Relaxed structures from a DFT study of Sc on C's site in SiC (P63mc)

They can include metastable forms and reference structures, such as a clean host or a free molecule. Learned potentials proposed many of the starting structures, and made any amorphous part.

A periodic cell (C47ScSi48, charge -1), relaxed in r2SCAN:
96
Lattice="0 0 10.0772 9.2335 5.3309 0 0 10.6619 0" pbc="T T T"
Si 4.608 2.66 0.012
Si 3.066 5.318 0.02
Si 6.124 5.335 0.001
Si 4.604 7.981 0.009
Si 6.138 10.658 0.02
Si 9.214 10.659 0.009
Si 7.682 13.297 0.001
Sc 0.945 11.205 1.556
C 1.52 2.71 1.919
C 4.626 2.67 1.889
C 3.106 5.296 1.9
C 6.19 5.349 1.871
C 1.578 7.842 1.857
C 4.614 7.987 1.887
C 7.579 8.106 1.856
C 3.11 10.624 1.919
C 6.14 10.702 1.901
C 9.226 10.665 1.886
C 7.726 13.346 1.871
Si 7.941 15.245 2.411
Si 1.529 4.449 2.537
Si 4.659 4.441 2.512
Si 3.111 7.055 2.515
Si 6.145 7.106 2.5
Si 4.617 9.762 2.537
Si 7.667 9.827 2.515
Si 9.227 12.43 2.5
Si 6.176 12.475 2.512
Si 3.11 1.795 2.552
Si 9.067 7.5 2.743
Si 1.796 9.433 2.744
C 3.078 1.776 4.44
C 4.629 4.438 4.405
C 1.552 4.459 4.43
C 7.718 4.456 4.391
C 0.013 7.113 4.406
C 3.096 7.09 4.414
C 6.167 7.115 4.406
C 4.638 9.776 4.431
C 7.689 9.797 4.414
C 6.159 12.451 4.405
C 9.229 7.167 4.548
C 1.589 9.738 4.549
Si 4.629 2.672 5.041
Si 0.003 5.34 5.037
Si 3.098 5.323 5.043
Si 6.18 5.321 5
Si 4.627 7.993 5.037
Si 0.001 10.661 5.017
Si 6.16 10.682 5.043
Si 7.698 13.352 5
Si 1.549 2.695 5.082
Si 1.564 7.954 5.081
Si 7.672 8.038 5.08
Si 3.11 10.654 5.083
C 4.612 2.662 6.931
C 3.076 5.315 6.931
C 6.136 5.321 6.89
C 9.214 5.319 6.911
C 1.548 7.956 6.937
C 4.609 7.989 6.928
C 7.664 8.024 6.937
C 6.141 10.668 6.931
C 9.224 10.658 6.928
C 7.677 13.314 6.89
C 1.538 2.669 6.956
C 3.082 10.659 6.956
Si 1.521 0.878 7.55
Si 6.155 3.553 7.545
Si 7.65 6.233 7.493
Si 9.224 14.17 7.493
Si 3.079 3.546 7.574
Si 1.537 6.19 7.572
Si 4.609 6.209 7.555
Si 3.071 8.871 7.561
Si 6.13 8.897 7.572
Si 9.219 8.885 7.561
Si 7.682 11.548 7.555
Si 4.612 11.554 7.574
C 7.583 6.257 9.347
C 9.21 14.101 9.348
C 1.49 0.861 9.409
C 6.149 3.55 9.447
C 4.586 6.208 9.447
C 7.67 11.529 9.447
C 3.074 3.542 9.464
C 1.531 6.186 9.454
C 3.064 8.867 9.452
C 6.123 8.895 9.454
C 9.21 8.882 9.452
C 4.605 11.553 9.465
Si 9.031 5.216 9.774
Si 1.523 2.681 10.06
Si 1.523 7.966 10.065
Si 7.659 7.998 10.066
Si 3.083 10.641 10.061

A periodic cell (C47ScSi48, charge +1), relaxed in r2SCAN:
96
Lattice="0 0 10.0772 9.2335 5.3309 0 0 10.6619 0" pbc="T T T"
Si 1.529 2.691 0.026
Si 4.605 2.676 0.029
Si 3.074 5.334 0.03
Si 6.142 5.324 0.032
Si 1.558 7.985 0.003
Si 4.622 7.993 0.021
Si 7.694 8.013 0.032
Si 3.095 10.65 0.005
Si 6.15 10.663 0.031
Si 9.219 10.666 0.029
Si 7.665 13.323 0.024
Sc 0.468 10.374 1.107
C 1.562 2.717 1.905
C 4.603 2.671 1.906
C 6.112 5.341 1.907
C 3.063 5.351 1.903
C 1.523 8.022 1.91
C 4.603 8.005 1.901
C 7.666 8.031 1.905
C 3.046 10.66 1.913
C 6.13 10.663 1.905
C 9.222 10.671 1.907
C 7.662 13.286 1.905
Si 3.062 1.797 2.538
Si 7.686 4.444 2.545
Si 1.534 4.463 2.527
Si 4.595 4.451 2.53
Si 3.078 7.11 2.523
Si 6.147 7.112 2.524
Si 9.231 7.109 2.533
Si 4.613 9.773 2.523
Si 7.677 9.788 2.53
Si 6.132 12.432 2.528
Si 9.207 12.441 2.538
Si 1.704 9.677 2.877
C 4.604 4.438 4.421
C 1.533 4.452 4.42
C 0 7.115 4.436
C 3.08 7.101 4.423
C 6.151 7.11 4.421
C 4.623 9.774 4.423
C 7.692 9.785 4.421
C 3.072 12.434 4.436
C 6.144 12.437 4.42
C 7.681 4.439 4.475
C 9.23 7.117 4.469
C 1.587 9.745 4.664
Si 1.535 2.684 5.033
Si 4.615 2.668 5.047
Si 3.074 5.325 5.046
Si 6.133 5.329 5.029
Si 9.22 5.338 5.044
Si 4.618 7.996 5.045
Si 7.686 8.015 5.027
Si 6.158 10.667 5.046
Si 9.23 10.662 5.047
Si 7.675 13.32 5.035
Si 1.556 7.939 5.102
Si 3.136 10.676 5.102
C 1.546 2.703 6.919
C 4.615 2.671 6.941
C 3.069 5.332 6.939
C 6.107 5.329 6.916
C 4.61 8 6.937
C 7.673 8.038 6.915
C 6.149 10.668 6.939
C 9.227 10.66 6.941
C 7.664 13.302 6.919
C 1.556 7.952 6.961
C 3.124 10.668 6.962
C 9.218 5.339 7.055
Si 1.663 0.973 7.504
Si 7.535 6.311 7.494
Si 9.222 14.067 7.502
Si 3.09 3.572 7.577
Si 6.144 3.557 7.573
Si 1.537 6.186 7.594
Si 4.586 6.227 7.578
Si 3.086 8.88 7.578
Si 6.135 8.908 7.577
Si 9.227 8.893 7.572
Si 7.685 11.531 7.577
Si 4.644 11.57 7.594
Si 9.174 5.366 8.976
C 1.559 0.914 9.388
C 7.642 6.251 9.41
C 9.222 14.186 9.383
C 3.074 3.562 9.466
C 6.149 3.56 9.465
C 1.531 6.214 9.481
C 4.609 6.221 9.468
C 3.083 8.882 9.463
C 6.152 8.892 9.467
C 9.227 8.889 9.465
C 4.617 11.562 9.483
C 7.686 11.551 9.466

A periodic cell (C47ScSi48, charge +3), relaxed in r2SCAN:
96
Lattice="0 0 10.0772 9.2335 5.3309 0 0 10.6619 0" pbc="T T T"
Si 1.542 2.686 0.019
Si 4.608 2.66 0.016
Si 0.01 5.337 0.022
Si 3.07 5.342 0.021
Si 4.627 8.002 0.022
Si 6.161 10.649 0.021
Si 3.096 10.654 0.019
Sc 8.712 15.69 1.067
C 1.588 2.692 1.908
C 4.636 2.677 1.897
C 0.017 5.343 1.904
C 6.174 5.323 1.901
C 3.071 5.368 1.898
C 7.747 7.913 1.896
C 4.635 8.006 1.903
C 1.493 8.086 1.897
C 6.181 10.635 1.898
C 3.122 10.692 1.909
C 7.695 13.344 1.901
Si 3.119 1.801 2.542
Si 4.6 4.449 2.527
Si 1.554 4.472 2.542
Si 3.088 7.146 2.537
Si 6.164 7.099 2.549
Si 4.649 9.772 2.542
Si 7.733 9.762 2.537
Si 6.152 12.42 2.527
Si 9.229 12.45 2.549
Si 0.119 1.812 2.634
Si 1.629 9.857 2.639
Si 7.482 14.979 2.847
C 3.089 1.784 4.431
C 4.609 4.447 4.42
C 1.542 4.452 4.426
C 3.079 7.118 4.42
C 6.16 7.1 4.437
C 4.626 9.771 4.426
C 7.704 9.77 4.42
C 6.155 12.43 4.42
C 9.229 12.447 4.438
C 0.017 1.776 4.493
C 1.547 9.788 4.496
C 7.651 4.417 4.633
Si 3.074 5.34 5.048
Si 1.549 7.983 5.047
Si 7.688 8.012 5.046
Si 6.162 10.654 5.048
Si 0.004 0.002 5.085
Si 1.571 2.692 5.053
Si 4.624 2.669 5.051
Si 0.005 5.328 5.053
Si 6.097 5.343 5.1
Si 4.617 8.002 5.053
Si 3.117 10.676 5.054
Si 7.675 13.27 5.1
C 1.562 2.709 6.927
C 4.622 2.668 6.939
C 0.004 5.329 6.942
C 3.079 5.34 6.939
C 1.563 7.978 6.925
C 4.617 8 6.942
C 7.691 8.027 6.924
C 3.128 10.66 6.928
C 6.164 10.658 6.939
C 0.011 0.006 7.046
C 6.105 5.332 6.956
C 7.67 13.282 6.956
Si 1.707 0.985 7.496
Si 7.56 6.296 7.497
Si -0.001 8.729 7.497
Si 6.145 3.547 7.57
Si 0.009 3.565 7.571
Si 3.104 3.581 7.578
Si 1.545 6.203 7.575
Si 4.586 6.237 7.587
Si 3.092 8.886 7.571
Si 6.145 8.898 7.575
Si 7.695 11.514 7.588
Si 4.654 11.559 7.578
Si 0.054 0.031 8.941
C 1.575 0.91 9.428
C 7.677 6.224 9.388
C 9.228 14.198 9.387
C 6.144 3.547 9.454
C 0.011 3.557 9.465
C 3.081 3.563 9.471
C 1.538 6.235 9.471
C 4.608 6.23 9.477
C 3.086 8.893 9.465
C 6.169 8.876 9.47
C 4.626 11.548 9.471
C 7.7 11.537 9.477
Si 6.111 5.309 10.061
Si 1.556 8.012 10.076
Si 7.716 8.004 10.076
Si 7.653 13.299 10.061

A periodic cell (C47ScSi48, charge +3, atomic moments summing to 1.3 μB), relaxed in r2SCAN:
96
Lattice="0 0 10.0772 9.2335 5.3309 0 0 10.6619 0" pbc="T T T"
Si 1.541 2.687 0.019
Si 4.607 2.66 0.015
Si 0.013 5.338 0.024
Si 3.075 5.338 0.02
Si 1.569 8.001 0.015
Si 4.629 8.004 0.024
Si 7.714 8.021 0.014
Si 3.097 10.653 0.019
Si 6.16 10.655 0.02
Sc 8.718 5.036 1.139
C 1.571 2.687 1.903
C 4.629 2.672 1.899
C 0.01 5.343 1.905
C 6.19 5.331 1.901
C 3.081 5.351 1.898
C 1.539 8.009 1.905
C 4.632 7.999 1.905
C 7.706 7.989 1.905
C 3.111 10.678 1.903
C 6.173 10.653 1.897
C 7.711 13.356 1.902
Si 3.093 1.786 2.536
Si 4.582 4.439 2.531
Si 1.548 4.462 2.536
Si 3.094 7.12 2.535
Si 4.638 9.771 2.536
Si 7.713 9.78 2.535
Si 6.135 12.41 2.532
Si 0.05 1.82 2.595
Si 0.021 7.108 2.551
Si 6.166 7.126 2.551
Si 1.601 9.794 2.594
Si 7.357 4.247 2.871
C 3.086 1.782 4.426
C 4.615 4.446 4.424
C 1.544 4.454 4.422
C 0.002 7.114 4.44
C 3.087 7.114 4.422
C 6.162 7.106 4.439
C 4.629 9.772 4.421
C 7.704 9.778 4.421
C 6.157 12.436 4.424
C 0.01 1.787 4.481
C 1.552 9.777 4.481
C 7.662 4.423 4.616
Si 1.564 2.692 5.042
Si 3.074 5.342 5.05
Si 1.557 7.985 5.047
Si 7.694 8.018 5.046
Si 3.113 10.67 5.042
Si 6.164 10.653 5.049
Si 0.021 0.012 5.061
Si 4.618 2.666 5.054
Si 0.008 5.327 5.054
Si 6.098 5.357 5.105
Si 4.618 8.005 5.054
Si 7.689 13.264 5.105
C 1.563 2.712 6.92
C 4.625 2.67 6.94
C 0.008 5.331 6.943
C 3.084 5.34 6.939
C 1.567 7.976 6.927
C 4.621 8.003 6.943
C 7.692 8.03 6.927
C 3.13 10.659 6.92
C 6.167 10.663 6.939
C 0.013 0.007 7.043
C 6.114 5.334 6.96
C 7.677 13.289 6.96
Si 1.713 0.988 7.489
Si 7.57 6.302 7.502
Si 0.01 8.735 7.503
Si 6.146 3.548 7.573
Si 0.011 3.566 7.572
Si 3.104 3.581 7.576
Si 1.55 6.203 7.576
Si 4.589 6.241 7.586
Si 3.094 8.888 7.573
Si 6.147 8.902 7.576
Si 7.7 11.515 7.586
Si 4.654 11.558 7.576
Si 0.07 0.04 8.942
C 1.588 0.917 9.418
C 7.696 6.225 9.409
C 0.005 8.883 9.41
C 0.011 3.56 9.465
C 3.084 3.563 9.469
C 6.151 3.551 9.46
C 1.543 6.231 9.469
C 4.614 6.231 9.477
C 3.088 8.891 9.465
C 6.168 8.883 9.469
C 7.704 11.542 9.477
C 4.628 11.55 9.469
Si 6.119 5.316 10.054
Si 7.663 13.304 10.054

A periodic cell (C47ScSi48, atomic moments summing to 0.5 μB), relaxed in r2SCAN:
96
Lattice="0 0 10.0772 9.2335 5.3309 0 0 10.6619 0" pbc="T T T"
Si 4.612 2.662 0.006
Si 3.067 5.321 0.014
Si 4.604 7.98 0.008
Si 6.142 10.657 0.015
Si 9.213 10.659 0.008
Sc 1.017 11.247 1.49
C 1.51 2.698 1.924
C 4.631 2.674 1.885
C 3.111 5.294 1.894
C 6.202 5.357 1.867
C 1.579 7.842 1.873
C 4.604 7.992 1.89
C 7.581 8.108 1.873
C 3.094 10.62 1.924
C 6.141 10.709 1.895
C 9.224 10.653 1.889
C 7.739 13.353 1.867
Si 7.952 4.59 2.391
Si 4.669 4.442 2.514
Si 1.539 4.453 2.537
Si 3.112 7.046 2.521
Si 6.135 7.115 2.508
Si 4.627 9.767 2.538
Si 7.659 9.833 2.521
Si 9.229 12.417 2.508
Si 6.182 12.484 2.514
Si 3.126 1.805 2.569
Si 9.025 7.4 2.743
Si 1.685 9.447 2.743
C 3.08 1.778 4.445
C 4.633 4.439 4.404
C 1.551 4.456 4.427
C 7.736 4.466 4.371
C 0.013 7.109 4.409
C 3.095 7.092 4.416
C 6.163 7.118 4.409
C 4.634 9.777 4.428
C 7.69 9.796 4.416
C 6.162 12.454 4.403
C 9.22 7.169 4.554
C 1.586 9.73 4.554
Si 0.005 0.002 5.037
Si 4.633 2.674 5.044
Si 0.003 5.338 5.041
Si 3.1 5.324 5.042
Si 6.184 5.326 4.997
Si 4.625 7.994 5.041
Si 6.161 10.684 5.042
Si 7.705 13.353 4.996
Si 1.548 2.696 5.08
Si 1.562 7.947 5.088
Si 7.664 8.04 5.087
Si 3.109 10.654 5.081
C 4.614 2.663 6.931
C 3.076 5.316 6.928
C 6.141 5.321 6.887
C 9.216 5.32 6.926
C 1.547 7.956 6.942
C 4.61 7.991 6.929
C 7.664 8.023 6.942
C 6.143 10.667 6.928
C 9.226 10.658 6.928
C 7.679 13.318 6.887
C 1.538 2.669 6.956
C 3.081 10.659 6.956
Si 1.524 0.879 7.545
Si 4.611 6.209 7.549
Si 7.649 6.234 7.496
Si 7.684 11.549 7.549
Si 6.157 14.215 7.542
Si 9.224 14.168 7.496
Si 3.082 3.549 7.567
Si 1.537 6.191 7.572
Si 3.073 8.87 7.559
Si 6.131 8.896 7.572
Si 9.218 8.887 7.559
Si 4.615 11.555 7.567
C 1.492 0.861 9.418
C 6.15 3.55 9.445
C 4.585 6.21 9.444
C 7.581 6.254 9.355
C 7.671 11.527 9.444
C 9.207 14.099 9.355
C 3.077 3.546 9.459
C 1.53 6.188 9.459
C 3.065 8.862 9.451
C 6.124 8.892 9.458
C 9.207 8.885 9.451
C 4.611 11.553 9.46
Si 8.994 5.192 9.806
Si 1.523 2.706 10.045
Si 3.106 10.627 10.045
Si 6.115 5.335 10.073
Si 1.526 7.965 10.071
Si 7.66 8.001 10.071
Si 7.677 13.289 10.073

A periodic cell (C47ScSi48, charge +2, atomic moments summing to 0.6 μB), relaxed in r2SCAN:
96
Lattice="0 0 10.0772 9.2335 5.3309 0 0 10.6619 0" pbc="T T T"
Si 1.525 2.682 0.009
Si 4.608 2.672 0.021
Si 3.074 5.325 0.021
Si 6.137 5.321 0.02
Si 4.623 7.992 0.014
Si 7.694 8.014 0.02
Si 6.16 10.665 0.022
Si 9.224 10.665 0.021
Si 7.672 13.33 0.009
Sc 0.491 10.374 1.112
C 1.527 2.655 1.9
C 4.603 2.67 1.9
C 3.056 5.329 1.897
C 6.11 5.348 1.901
C 1.53 8.02 1.902
C 4.6 8.005 1.895
C 7.659 8.021 1.901
C 3.058 10.657 1.904
C 6.152 10.676 1.898
C 9.222 10.671 1.901
C 7.696 13.342 1.898
Si 3.067 1.784 2.54
Si 1.522 4.447 2.527
Si 4.59 4.443 2.532
Si 3.079 7.096 2.522
Si 6.13 7.119 2.527
Si 4.629 9.775 2.522
Si 7.682 9.792 2.532
Si 9.22 12.444 2.539
Si 6.141 12.451 2.528
Si 7.646 4.486 2.578
Si 9.174 7.124 2.58
Si 1.738 9.664 2.856
C 1.533 4.444 4.416
C 4.606 4.438 4.421
C 0.005 7.114 4.433
C 3.079 7.099 4.418
C 6.148 7.111 4.42
C 4.625 9.774 4.418
C 7.694 9.782 4.42
C 3.074 12.43 4.433
C 6.15 12.442 4.417
C 7.687 4.447 4.474
C 9.226 7.109 4.474
C 1.587 9.746 4.643
Si 1.543 2.681 5.034
Si 4.618 2.668 5.046
Si 3.074 5.323 5.043
Si 6.128 5.336 5.034
Si 4.615 7.997 5.044
Si 7.676 8.016 5.034
Si 6.161 10.668 5.043
Si 9.231 10.659 5.046
Si 7.682 13.316 5.034
Si 9.228 5.334 5.061
Si 1.559 7.938 5.098
Si 3.139 10.674 5.099
C 1.545 2.698 6.916
C 4.617 2.669 6.938
C 3.07 5.329 6.935
C 6.11 5.328 6.915
C 4.611 7.999 6.934
C 7.674 8.036 6.915
C 6.153 10.669 6.935
C 9.23 10.659 6.938
C 7.669 13.305 6.917
C 9.222 5.336 7.045
C 1.561 7.952 6.956
C 3.128 10.665 6.957
Si 1.67 0.968 7.499
Si 7.537 6.31 7.491
Si 9.23 14.064 7.498
Si 3.091 3.568 7.571
Si 6.145 3.555 7.567
Si 1.539 6.185 7.587
Si 4.586 6.226 7.572
Si 3.089 8.879 7.572
Si 6.135 8.908 7.572
Si 9.228 8.893 7.567
Si 7.689 11.532 7.571
Si 4.648 11.568 7.587
Si 9.177 5.363 8.958
C 1.558 0.902 9.387
C 7.651 6.245 9.417
C 9.231 14.194 9.386
C 3.072 3.552 9.463
C 6.152 3.559 9.459
C 1.535 6.21 9.475
C 4.609 6.219 9.464
C 3.086 8.881 9.457
C 6.154 8.891 9.464
C 9.227 8.887 9.46
C 4.625 11.56 9.476
C 7.694 11.556 9.463
Si 1.567 7.978 10.067
Si 3.109 10.647 10.069

A periodic cell (C47ScSi48, charge +5), relaxed in r2SCAN:
96
Lattice="0 0 10.0772 9.2335 5.3309 0 0 10.6619 0" pbc="T T T"
Si 1.548 2.691 0.009
Si 4.601 2.656 0.003
Si 0.018 5.337 0.019
Si 3.068 5.348 0.007
Si 1.57 8.014 0.007
Si 4.631 8.009 0.019
Si 7.726 8.014 0.007
Si 6.165 10.645 0.007
Si 3.104 10.657 0.009
Sc 8.55 4.937 1.132
C 1.583 2.686 1.898
C 4.627 2.671 1.893
C 6.211 5.323 1.89
C 0.015 5.352 1.902
C 3.067 5.377 1.889
C 7.744 7.919 1.898
C 4.641 8 1.901
C 1.497 8.079 1.899
C 6.188 10.628 1.889
C 3.117 10.691 1.898
C 7.714 13.379 1.89
Si 3.102 1.791 2.546
Si 4.539 4.437 2.532
Si 1.546 4.471 2.542
Si 3.095 7.15 2.545
Si 4.645 9.765 2.542
Si 7.74 9.766 2.545
Si 6.112 12.374 2.532
Si 0.107 1.838 2.629
Si 0.014 7.115 2.565
Si 6.169 7.117 2.564
Si 1.647 9.835 2.63
Si 7.071 4.083 2.937
C 3.095 1.787 4.428
C 4.632 4.447 4.42
C 1.554 4.456 4.42
C 0.008 7.115 4.443
C 3.088 7.124 4.423
C 6.166 7.112 4.443
C 4.636 9.78 4.42
C 7.714 9.774 4.422
C 6.167 12.449 4.42
C 0.022 1.785 4.485
C 1.557 9.788 4.486
C 7.672 4.429 4.569
Si 0.027 0.015 5.06
Si 1.58 2.699 5.051
Si 4.62 2.667 5.064
Si 0.018 5.325 5.058
Si 3.076 5.352 5.052
Si 6.105 5.377 5.115
Si 1.559 7.987 5.055
Si 4.621 8.014 5.058
Si 7.697 8.018 5.055
Si 6.173 10.649 5.051
Si 3.127 10.681 5.051
Si 7.709 13.26 5.115
C 1.568 2.717 6.921
C 4.628 2.671 6.942
C 0.014 5.332 6.942
C 3.089 5.345 6.936
C 1.566 7.986 6.935
C 4.625 8.008 6.942
C 7.699 8.024 6.935
C 3.137 10.661 6.92
C 6.173 10.664 6.936
C 0.016 0.009 7.041
C 6.122 5.335 6.963
C 7.681 13.296 6.963
Si 1.725 0.995 7.481
Si 7.582 6.294 7.501
Si 0.008 8.749 7.501
Si 6.146 3.548 7.563
Si 0.018 3.568 7.571
Si 3.107 3.586 7.574
Si 1.551 6.208 7.573
Si 4.59 6.248 7.575
Si 3.1 8.893 7.571
Si 6.153 8.9 7.573
Si 7.706 11.512 7.575
Si 4.659 11.558 7.573
Si 0.093 0.053 8.946
C 1.6 0.924 9.411
C 7.707 6.203 9.439
C 9.225 14.234 9.439
C 6.145 3.548 9.453
C 0.017 3.558 9.464
C 3.086 3.571 9.469
C 1.539 6.243 9.469
C 4.608 6.24 9.468
C 3.09 8.897 9.464
C 6.176 8.872 9.468
C 4.636 11.548 9.468
C 7.708 11.532 9.468
Si 6.088 5.308 10.023
Si 7.641 13.28 10.024

A periodic cell (C47ScSi48, charge +4, atomic moments summing to 0.7 μB), relaxed in r2SCAN:
96
Lattice="0 0 10.0772 9.2335 5.3309 0 0 10.6619 0" pbc="T T T"
Si 1.543 2.688 0.016
Si 4.604 2.658 0.013
Si 0.013 5.336 0.021
Si 3.068 5.343 0.015
Si 1.562 8.013 0.001
Si 4.628 8.005 0.02
Si 7.72 8.008 0.001
Si 6.161 10.647 0.015
Si 3.099 10.654 0.016
Sc 8.65 15.655 1.089
C 1.583 2.686 1.905
C 4.634 2.675 1.897
C 0.015 5.346 1.903
C 6.185 5.327 1.894
C 3.069 5.37 1.894
C 7.743 7.92 1.897
C 4.636 8.002 1.902
C 1.497 8.078 1.898
C 6.182 10.633 1.894
C 3.117 10.691 1.905
C 7.705 13.354 1.894
Si 3.111 1.797 2.544
Si 4.573 4.444 2.532
Si 1.55 4.473 2.543
Si 3.092 7.143 2.542
Si 4.648 9.768 2.542
Si 7.733 9.766 2.542
Si 6.135 12.4 2.532
Si 0.106 1.839 2.64
Si 0.007 7.114 2.557
Si 6.165 7.112 2.556
Si 1.647 9.833 2.642
Si 7.319 4.225 2.869
C 3.091 1.785 4.43
C 4.617 4.448 4.422
C 1.547 4.454 4.424
C 0.002 7.115 4.44
C 3.083 7.12 4.422
C 6.162 7.106 4.439
C 4.631 9.774 4.424
C 7.708 9.772 4.422
C 6.161 12.436 4.422
C 0.019 1.784 4.494
C 1.554 9.787 4.495
C 7.665 4.425 4.604
Si 6.166 10.652 5.05
Si 0.018 0.01 5.074
Si 1.576 2.697 5.054
Si 4.623 2.669 5.056
Si 0.011 5.326 5.056
Si 3.075 5.345 5.05
Si 6.098 5.359 5.105
Si 1.554 7.983 5.052
Si 4.618 8.008 5.056
Si 7.691 8.016 5.052
Si 3.124 10.678 5.055
Si 7.69 13.263 5.106
C 1.565 2.712 6.926
C 4.624 2.669 6.94
C 0.009 5.331 6.943
C 3.083 5.342 6.939
C 1.565 7.981 6.93
C 4.621 8.003 6.943
C 7.694 8.027 6.929
C 3.132 10.661 6.926
C 6.168 10.66 6.938
C 0.012 0.007 7.036
C 6.112 5.332 6.958
C 7.674 13.288 6.958
Si 1.715 0.99 7.489
Si 7.567 6.297 7.495
Si 0.003 8.734 7.495
Si 6.143 3.546 7.568
Si 0.013 3.567 7.572
Si 3.105 3.584 7.577
Si 1.549 6.205 7.575
Si 4.587 6.242 7.582
Si 3.096 8.889 7.572
Si 6.148 8.9 7.575
Si 7.699 11.512 7.582
Si 4.657 11.558 7.577
Si 0.071 0.041 8.927
C 1.582 0.913 9.424
C 7.692 6.212 9.406
C 9.226 14.217 9.406
C 6.145 3.548 9.455
C 0.013 3.557 9.465
C 3.082 3.565 9.471
C 1.538 6.239 9.471
C 4.607 6.234 9.473
C 3.087 8.894 9.465
C 6.172 8.873 9.47
C 4.628 11.548 9.471
C 7.702 11.534 9.473
Si 6.1 5.31 10.041
Si 7.649 13.289 10.042

A periodic cell (C47ScSi48, charge -1), relaxed in r2SCAN:
96
Lattice="0 0 10.0772 9.2335 5.3309 0 0 10.6619 0" pbc="T T T"
Si 0.017 0.066 0.012
Si 0.01 5.337 0.005
Si 6.165 5.336 0
Si 1.544 8.001 0.025
Si 4.615 8.012 0.004
Si 7.76 7.979 0.011
Si 3.088 10.667 0.004
Si 6.162 10.664 0.025
Si 7.707 13.319 0.004
Si 0.167 1.874 1.758
C 1.734 2.778 1.783
C 0.011 5.325 1.895
C 6.172 5.341 1.914
C 3.104 5.356 1.886
C 1.546 7.997 1.911
C 4.582 8.031 1.889
C 7.664 8.023 1.909
C 0.009 10.623 1.91
C 3.079 10.674 1.894
C 6.16 10.668 1.911
C 4.652 13.337 1.886
C 7.707 13.281 1.889
Si 4.619 4.444 2.533
Si 1.57 4.463 2.522
Si 0.018 7.096 2.536
Si 3.074 7.111 2.539
Si 6.068 7.15 2.499
Si 4.616 9.796 2.535
Si 6.156 12.435 2.539
Si 3.111 12.455 2.522
Si 7.688 15.01 2.499
Si 1.553 9.77 2.559
Si 7.699 9.787 2.559
Sc 8.221 6.526 3.7
C 3.052 1.764 4.398
C 1.516 4.426 4.399
C 4.602 4.434 4.419
C 0.004 7.117 4.424
C 3.089 7.08 4.431
C 6.126 7.121 4.432
C 4.627 9.773 4.424
C 6.137 12.463 4.431
C 7.693 15.073 4.433
C 1.614 9.69 4.45
C 7.66 9.879 4.451
Si 1.287 2.521 4.882
Si 4.577 2.658 5.034
Si 0.013 5.344 5.038
Si 3.051 5.3 5.034
Si 3.096 10.666 5.038
Si 6.124 5.312 5.072
Si 1.562 7.952 5.063
Si 4.615 8.001 5.061
Si 6.13 10.703 5.063
Si 7.698 13.324 5.061
Si 0.138 10.508 5.249
Si 7.63 8.193 5.251
C 1.492 2.639 6.878
C 4.611 2.663 6.917
C 0.004 5.338 6.924
C 3.074 5.326 6.918
C 6.156 5.331 6.936
C 3.086 10.661 6.924
C 1.54 7.981 6.951
C 4.608 7.999 6.95
C 6.143 10.67 6.951
C 7.692 13.318 6.951
C 7.651 8.04 7.071
C 0.016 10.603 7.07
Si 3.055 3.541 7.506
Si 0.012 3.567 7.567
Si 1.542 6.21 7.57
Si 4.611 6.218 7.567
Si 7.696 6.22 7.575
Si 0.005 8.843 7.629
Si 3.07 8.888 7.572
Si 6.121 8.91 7.629
Si 7.694 11.542 7.572
Si 1.556 11.553 7.567
Si 4.61 11.557 7.571
Si 6.152 14.21 7.567
C 0.027 3.6 9.431
C 3.114 3.574 9.391
C 7.677 6.209 9.447
C 1.592 11.551 9.431
C 1.551 6.226 9.467
C 4.626 6.231 9.464
C 0.009 8.877 9.5
C 3.077 8.891 9.464
C 6.153 8.897 9.501
C 7.7 11.546 9.465
C 4.629 11.557 9.467
C 6.17 14.217 9.464
Si 1.575 2.686 10.01
Si 4.622 2.675 10.071
Si 3.089 5.331 10.071

A periodic cell (C47ScSi48, charge -1, atomic moments summing to 0.9 μB), relaxed in r2SCAN:
96
Lattice="0 0 10.0772 9.2335 5.3309 0 0 10.6619 0" pbc="T T T"
Si 0.019 0.025 0.011
Si 0.011 5.335 0.009
Si 6.175 5.342 0.007
Si 1.548 7.992 0.024
Si 4.606 8.011 0.002
Si 7.725 8 0.011
Si 3.087 10.669 0.009
Si 6.156 10.672 0.024
Si 7.702 13.311 0.002
C 1.751 2.787 1.752
C 0.013 5.33 1.895
C 3.112 5.355 1.882
C 6.189 5.35 1.92
C 1.552 7.99 1.907
C 4.579 8.029 1.881
C 7.677 8.044 1.899
C 0.033 10.623 1.899
C 3.083 10.673 1.894
C 6.157 10.676 1.907
C 4.655 13.345 1.882
C 7.705 13.279 1.881
Si 0.22 1.903 2.005
Si 1.575 4.47 2.515
Si 4.631 4.451 2.534
Si 0.019 7.098 2.535
Si 3.078 7.108 2.533
Si 6.078 7.178 2.494
Si 4.618 9.795 2.534
Si 6.156 12.439 2.533
Si 3.12 12.456 2.514
Si 7.717 15.004 2.494
Si 1.559 9.759 2.558
Si 7.692 9.798 2.558
Sc 8.164 6.492 3.727
C 3.029 1.767 4.391
C 1.506 4.405 4.391
C 4.614 4.441 4.42
C 0.005 7.107 4.425
C 3.084 7.072 4.424
C 6.118 7.147 4.432
C 1.615 9.681 4.447
C 4.619 9.779 4.425
C 7.652 9.886 4.447
C 6.129 12.463 4.424
C 7.71 15.053 4.432
Si 1.258 2.504 4.88
Si 4.571 2.664 5.028
Si 0.01 5.337 5.037
Si 3.054 5.292 5.028
Si 3.088 10.667 5.036
Si 6.149 5.327 5.08
Si 1.561 7.944 5.059
Si 4.604 8.002 5.057
Si 6.122 10.706 5.059
Si 7.693 13.314 5.057
Si 7.64 8.197 5.236
Si 0.145 10.514 5.235
C 1.482 2.633 6.877
C 4.607 2.663 6.912
C 0 5.33 6.928
C 3.071 5.324 6.912
C 6.158 5.332 6.945
C 1.539 7.974 6.947
C 4.602 8 6.948
C 3.077 10.662 6.928
C 6.137 10.672 6.947
C 7.691 13.313 6.948
C 7.647 8.046 7.064
C 0.019 10.596 7.063
Si 3.053 3.54 7.495
Si 0.004 3.562 7.574
Si 6.15 3.551 7.561
Si 1.541 6.205 7.566
Si 4.612 6.216 7.561
Si 7.703 6.224 7.563
Si 0.005 8.836 7.621
Si 3.065 8.888 7.568
Si 6.116 8.913 7.621
Si 1.548 11.549 7.574
Si 7.692 11.537 7.569
Si 4.605 11.559 7.566
C 3.118 3.577 9.38
C 0.024 3.579 9.452
C 1.553 6.221 9.463
C 4.631 6.232 9.461
C 7.702 6.224 9.463
C 0.01 8.867 9.496
C 3.073 8.895 9.46
C 6.144 8.902 9.497
C 7.701 11.541 9.46
C 1.573 11.558 9.452
C 4.625 11.562 9.463
C 6.174 14.222 9.461
Si 1.591 2.696 10.001
Si 4.627 2.679 10.067
Si 3.095 5.333 10.067
